Relaxed surfaces of WPt2 (Immm)

Miller indices refer to the conventional cell with roughly a = 2.8 Å, b = 8.3 Å, c = 3.9 Å. A slab's termination, or an adsorbate's site, needn't be the most stable one. Unless it was free, the lattice is the bulk crystal's, which may come from another functional.

A (101) slab (14 Pt and 7 W atoms), relaxed in r2SCAN:
21
Lattice="4.8014 0 0 -2.3726 4.1742 0 0 0 28.3614" pbc="T T F"
Pt 2.351 1.306 7.364
Pt -0.026 2.689 7.364
W 2.416 4.152 7.481
W 0.779 1.338 9.558
Pt 3.164 2.752 9.655
Pt 0.829 4.111 9.655
Pt 4.026 1.361 11.911
W 1.607 2.762 11.919
Pt -0.807 4.173 11.911
Pt 2.358 1.36 14.181
Pt 0.018 2.722 14.181
W 2.402 4.128 14.181
W 0.768 1.32 16.443
Pt 3.15 2.721 16.45
Pt 0.809 4.083 16.45
Pt 4.013 1.329 18.706
Pt -0.827 4.146 18.706
W 1.596 2.744 18.804
W 2.388 4.104 20.88
Pt 2.401 1.392 20.997
Pt 0.024 2.776 20.997

A (010) slab (8 Pt and 4 W atoms), relaxed in r2SCAN:
12
Lattice="2.7728 0 0 0 3.9541 0 0 0 29.8983" pbc="T T F"
Pt 0 0 7.434
W 1.386 1.977 8.715
Pt 0 0 10.12
Pt 1.386 1.977 11.518
W 0 0 12.862
Pt 1.386 1.977 14.225
Pt 0 0 15.673
W 1.386 1.977 17.036
Pt 0 0 18.38
Pt 1.386 1.977 19.778
W 0 0 21.183
Pt 1.386 1.977 22.465

A (031) slab (14 Pt and 7 W atoms), relaxed in r2SCAN:
21
Lattice="2.7728 0 0 1.3864 7.2389 0 0 0 28.3892" pbc="T T F"
Pt 2.773 1.678 7.343
Pt 2.773 6.409 7.408
W 1.386 4.012 7.542
W 2.773 0.004 9.604
Pt 1.386 2.393 9.681
Pt 2.773 4.856 9.687
Pt 1.386 0.837 11.887
W 2.773 3.234 11.922
Pt 1.386 5.644 11.969
Pt 2.773 1.638 14.207
Pt 1.386 4.083 14.182
W 2.773 6.48 14.195
Pt 2.773 0.076 16.42
W 1.386 2.487 16.467
Pt 2.773 4.883 16.502
Pt 1.386 0.864 18.702
Pt 2.773 3.328 18.709
W 1.386 5.717 18.785
W 2.773 1.708 20.847
Pt 1.386 4.042 21.046
Pt 2.773 6.55 20.981

A (051) slab (20 Pt and 10 W atoms), relaxed in r2SCAN:
30
Lattice="2.7728 0 0 1.3864 10.7211 0 0 0 29.4818" pbc="T T F"
Pt 2.773 2.1 7.446
W 2.773 10.547 8.025
Pt 1.386 8.219 8.278
Pt 2.773 5.787 8.871
W 1.386 3.452 9.371
Pt 2.773 1.093 9.954
Pt 2.773 9.396 10.434
W 1.386 7.047 10.852
Pt 2.773 4.729 11.404
Pt 1.386 2.373 11.984
W 1.386 10.715 12.442
Pt 2.773 8.362 12.918
Pt 1.386 5.998 13.487
W 2.773 3.656 13.978
Pt 1.386 1.303 14.467
Pt 1.386 9.634 15.015
W 2.773 7.282 15.504
Pt 1.386 4.939 15.995
Pt 2.773 2.575 16.564
W 1.386 0.223 17.04
Pt 1.386 8.565 17.498
Pt 2.773 6.209 18.078
W 1.386 3.89 18.63
Pt 2.773 1.541 19.048
Pt 2.773 9.845 19.528
W 1.386 7.486 20.111
Pt 2.773 5.151 20.611
Pt 1.386 2.719 21.204
W 2.773 0.391 21.457
Pt 2.773 8.837 22.036
